Relaxed surfaces of CaSbCs (P4/nmm)

Miller indices refer to the conventional cell with roughly a = 5.4 Å, c = 9.2 Å. A slab's termination, or an adsorbate's site, needn't be the most stable one. Unless it was free, the lattice is the bulk crystal's, which may come from another functional.

A (001) slab (4 Ca, 4 Cs and 4 Sb atoms), relaxed in r2SCAN+rVV10:
12
Lattice="5.4079 0 0 0 5.4079 0 0 0 31.522" pbc="T T F"
Cs 4.056 4.056 8.237
Sb 1.352 1.352 9.751
Ca 4.056 1.352 11.399
Ca 1.352 4.056 11.399
Sb 4.056 4.056 13.028
Cs 1.352 1.352 14.594
Cs 4.056 4.056 16.927
Sb 1.352 1.352 18.494
Ca 4.056 1.352 20.123
Ca 1.352 4.056 20.123
Sb 4.056 4.056 21.771
Cs 1.352 1.352 23.285

A (101) slab (6 Ca, 6 Cs and 6 Sb atoms), relaxed in r2SCAN+rVV10:
18
Lattice="5.4079 0 0 0 10.2746 0 0 0 29.1022" pbc="T T F"
Cs 4.056 0.542 8.356
Ca 4.056 6.63 8.896
Sb 1.352 8.087 9.515
Sb 4.056 3.855 10.27
Ca 1.352 5.239 11.019
Cs 1.352 1.128 11.78
Cs 4.056 7.986 12.793
Ca 4.056 3.866 13.405
Sb 1.352 5.266 14.229
Sb 4.056 1.051 14.873
Ca 1.352 2.451 15.697
Cs 1.352 8.606 16.309
Cs 4.056 5.189 17.323
Ca 4.056 1.078 18.084
Sb 1.352 2.463 18.832
Sb 4.056 8.505 19.588
Ca 1.352 9.962 20.206
Cs 1.352 5.775 20.746

A (111) slab (8 Ca, 8 Cs and 8 Sb atoms), relaxed in r2SCAN+rVV10:
24
Lattice="7.648 0 0 3.824 9.5365 0 0 0 29.0807" pbc="T T F"
Cs 3.824 2.357 8.328
Sb 7.648 0.925 8.506
Ca 5.556 8.202 9.389
Ca 9.74 8.202 9.389
Cs 7.648 4.334 9.819
Sb 3.824 5.771 10.364
Sb 7.648 8.709 11.613
Cs 7.648 0.697 12.457
Ca 5.732 6.479 12.782
Ca 9.564 6.479 12.782
Cs 3.824 2.772 13.118
Sb 7.648 4.244 13.894
Sb 3.824 7.162 15.187
Cs 7.648 8.634 15.963
Ca 5.74 4.928 16.298
Ca 9.556 4.928 16.298
Cs 7.648 1.173 16.623
Sb 3.824 2.697 17.468
Sb 7.648 5.635 18.717
Cs 3.824 7.072 19.262
Ca 1.732 3.204 19.691
Ca 5.916 3.204 19.691
Sb 7.648 0.945 20.575
Cs 7.648 9.05 20.752

A (223) slab (14 Ca, 14 Cs and 14 Sb atoms), relaxed in r2SCAN+rVV10:
42
Lattice="7.648 0 0 3.824 20.902 0 0 0 27.3709" pbc="T T F"
Cs 3.824 1.903 8.541
Sb 7.648 0.487 8.558
Cs 7.648 15.027 8.838
Ca 5.541 18.99 9.024
Ca 9.755 18.99 9.024
Sb 3.824 16.447 9.596
Sb 3.824 9.803 10.175
Cs 7.648 3.563 10.471
Ca 2.11 7.404 10.603
Ca 5.538 7.404 10.603
Cs 7.648 10.997 10.588
Sb 3.824 4.854 11.178
Sb 7.648 19.041 11.252
Cs 3.824 13.08 11.841
Ca 5.715 16.711 12.093
Ca 9.581 16.711 12.093
Cs 3.824 20.456 12.467
Sb 7.648 14.296 12.749
Sb 7.648 7.544 12.842
Cs 3.824 1.403 13.249
Ca 1.941 5.204 13.685
Ca 5.707 5.204 13.685
Cs 3.824 9.005 14.122
Sb 7.648 2.864 14.528
Sb 3.824 17.014 14.621
Cs 7.648 10.854 14.904
Ca 5.757 14.599 15.278
Ca 9.539 14.599 15.278
Cs 7.648 18.23 15.53
Sb 3.824 12.269 16.119
Sb 3.824 5.554 16.193
Ca 2.11 3.005 16.768
Ca 5.538 3.005 16.768
Cs 3.824 20.314 16.783
Cs 7.648 6.846 16.9
Sb 3.824 0.605 17.196
Sb 7.648 14.863 17.775
Ca 5.931 12.32 18.347
Ca 9.365 12.32 18.347
Cs 3.824 16.283 18.533
Cs 3.824 8.505 18.83
Sb 7.648 9.921 18.813

A (213) slab (12 Ca, 12 Cs and 12 Sb atoms), relaxed in r2SCAN+rVV10:
36
Lattice="11.6109 0 0 2.5188 11.8273 0 0 0 26.6129" pbc="T T F"
Cs 3.731 7.564 8.34
Ca 11.586 9.316 8.32
Sb 2.48 11.056 8.615
Cs 5.295 2.897 9.041
Sb 9.14 11.098 9.092
Ca 9.19 0.907 9.164
Ca 9.099 5.111 10.114
Sb 11.624 6.786 10.127
Cs 1.061 2.763 10.184
Cs 5.554 10.607 10.661
Sb 6.534 6.634 10.862
Ca 9.08 8.605 10.933
Sb 9.035 2.539 11.798
Ca 6.635 0.456 11.97
Cs 12.813 10.166 12.229
Cs 2.873 6.145 12.634
Sb 4.088 2.235 12.696
Ca 6.554 4.188 12.836
Ca 6.592 7.848 13.777
Sb 9.058 9.802 13.917
Cs 10.274 5.892 13.978
Cs 11.945 1.871 14.384
Ca 6.511 11.581 14.643
Sb 4.111 9.497 14.815
Ca 4.066 3.432 15.68
Sb 6.613 5.402 15.751
Cs 7.593 1.43 15.952
Cs 12.085 9.274 16.429
Sb 1.523 5.25 16.486
Ca 4.047 6.926 16.498
Ca 3.956 11.13 17.449
Sb 4.007 0.939 17.521
Cs 7.852 9.14 17.572
Sb 10.667 0.98 17.998
Ca 1.561 2.721 18.293
Cs 9.415 4.473 18.273

A (114) slab (12 Ca, 12 Cs and 12 Sb atoms), relaxed in r2SCAN+rVV10:
36
Lattice="7.648 0 0 0 17.615 0 0 0 29.5285" pbc="T T F"
Cs 0 0.644 8.335
Sb 3.824 1.683 9.542
Ca 2.113 4.249 10.119
Ca 5.535 4.249 10.119
Cs 3.824 15.253 10.137
Sb 3.824 6.621 10.762
Sb 0 16.101 11.481
Cs 0 7.543 11.715
Cs 0 12.147 11.909
Ca 1.929 0.948 11.969
Ca 5.719 0.948 11.969
Sb 0 3.434 12.209
Sb 3.824 12.882 13.318
Cs 3.824 8.866 13.735
Cs 3.824 4.23 13.946
Ca 1.91 15.31 13.878
Ca 5.738 15.31 13.878
Sb 3.824 0.166 14.374
Sb 0 9.512 15.155
Cs 0 5.447 15.583
Ca 1.914 11.983 15.651
Ca 5.734 11.983 15.651
Cs 0 0.812 15.793
Sb 0 14.411 16.21
Sb 3.824 6.244 17.32
Ca 1.895 8.729 17.559
Ca 5.753 8.729 17.559
Cs 3.824 15.146 17.62
Cs 3.824 2.135 17.813
Sb 3.824 11.192 18.047
Sb 0 3.057 18.766
Ca 1.711 5.429 19.409
Ca 5.937 5.429 19.409
Cs 0 12.04 19.392
Sb 0 7.995 19.986
Cs 3.824 9.034 21.194
